Relaxed structures: P63/mmc Co(10-10) on Pnma SrCaSi(001)

4 cells of Co(10-10) on 1 of SrCaSi(001), with [1-210] along [010]; the film is strained by +0.8% and −0.4% in the plane and −0.2% along its normal. The learned potential PET-MAD placed the film on the substrate, for up to three pairs of terminations. DFT then relaxed up to 6 Å on each side of the interface, with the rest of the substrate held and the rest of the film rigid, and the same atoms of each slab alone.

The interface (Ca10Co48Si10Sr10), relaxed in r2SCAN+rVV10:
78
Lattice="4.911 0 0 0 8.0662 0 0 0 48" pbc="T T F"
Sr 3.684 3.732 6.975
Si 1.227 1.974 7.788
Ca 1.221 7.08 7.802
Ca 3.683 1.132 9.252
Si 3.678 6.144 9.406
Sr 1.227 3.935 10.185
Sr 1.23 7.945 11.467
Si 3.683 2.153 12.14
Ca 3.683 5.225 12.432
Ca 1.228 2.841 13.78
Si 1.228 5.913 14.072
Sr 3.683 0.173 14.739
Sr 3.683 4.206 16.025
Si 1.228 1.88 16.693
Ca 1.228 6.874 16.984
Ca 3.683 1.192 18.333
Si 3.683 6.186 18.625
Sr 1.228 3.86 19.292
Sr 1.228 7.893 20.578
Si 3.683 2.153 21.245
Ca 3.683 5.225 21.537
Ca 1.228 2.841 22.886
Si 1.228 5.913 23.177
Sr 3.682 0.22 23.858
Sr 3.682 4.316 24.942
Si 1.225 1.949 25.646
Ca 1.225 7.258 26.394
Ca 3.68 1.378 27.632
Sr 1.225 4.251 27.704
Si 3.68 6.248 27.83
Co 0.033 7.139 29.638
Co 2.415 7.139 29.638
Co 2.473 3.064 30.031
Co 4.886 3.064 30.031
Co 3.679 5.103 30.091
Co 1.224 1.052 30.301
Co 3.679 1.034 30.47
Co 1.224 5.163 30.509
Co 3.679 7.095 31.753
Co 1.224 7.201 31.824
Co 1.224 3.11 32.002
Co 3.679 3.146 32.007
Co 2.45 1.089 32.535
Co 4.909 1.089 32.535
Co 2.47 5.15 32.526
Co 4.888 5.15 32.526
Co 2.455 7.168 33.945
Co 4.903 7.168 33.945
Co 2.448 3.141 34.047
Co 4.91 3.14 34.047
Co 1.224 1.102 34.688
Co 3.679 1.11 34.688
Co 1.224 5.16 34.692
Co 3.679 5.158 34.692
Co 1.224 3.146 36.118
Co 3.679 3.146 36.118
Co 1.224 7.179 36.118
Co 3.679 7.179 36.118
Co 2.451 1.129 36.828
Co 4.907 1.129 36.828
Co 2.451 5.162 36.828
Co 4.907 5.162 36.828
Co 2.451 3.146 38.25
Co 4.907 3.146 38.25
Co 2.451 7.179 38.25
Co 4.907 7.179 38.25
Co 1.224 1.129 38.96
Co 3.679 1.129 38.96
Co 1.224 5.162 38.96
Co 3.679 5.162 38.96
Co 1.224 3.146 40.382
Co 3.679 3.146 40.382
Co 1.224 7.179 40.382
Co 3.679 7.179 40.382
Co 2.451 1.129 41.092
Co 4.907 1.129 41.092
Co 2.451 5.162 41.092
Co 4.907 5.162 41.092

The strained slab of P63/mmc Co(10-10) alone (Co48), relaxed in r2SCAN+rVV10:
48
Lattice="4.911 0 0 0 8.0662 0 0 0 25.6" pbc="T T F"
Co 2.451 3.168 7.195
Co 4.907 3.168 7.195
Co 2.451 7.201 7.195
Co 4.907 7.201 7.195
Co 1.224 1.151 7.816
Co 3.679 1.151 7.816
Co 1.224 5.184 7.816
Co 3.679 5.184 7.816
Co 1.224 3.168 9.236
Co 3.679 3.168 9.236
Co 1.224 7.201 9.236
Co 3.679 7.201 9.236
Co 2.451 1.151 9.957
Co 4.907 1.151 9.957
Co 2.451 5.184 9.957
Co 4.907 5.184 9.957
Co 2.451 3.168 11.377
Co 4.907 3.168 11.377
Co 2.451 7.201 11.377
Co 4.907 7.201 11.377
Co 1.224 1.151 12.098
Co 3.679 1.151 12.098
Co 1.224 5.184 12.098
Co 3.679 5.184 12.098
Co 1.224 3.168 13.511
Co 3.679 3.168 13.511
Co 1.224 7.201 13.511
Co 3.679 7.201 13.511
Co 2.451 1.151 14.221
Co 4.907 1.151 14.221
Co 2.451 5.184 14.221
Co 4.907 5.184 14.221
Co 2.451 3.168 15.643
Co 4.907 3.168 15.643
Co 2.451 7.201 15.643
Co 4.907 7.201 15.643
Co 1.224 1.151 16.353
Co 3.679 1.151 16.353
Co 1.224 5.184 16.353
Co 3.679 5.184 16.353
Co 1.224 3.168 17.775
Co 3.679 3.168 17.775
Co 1.224 7.201 17.775
Co 3.679 7.201 17.775
Co 2.451 1.151 18.485
Co 4.907 1.151 18.485
Co 2.451 5.184 18.485
Co 4.907 5.184 18.485
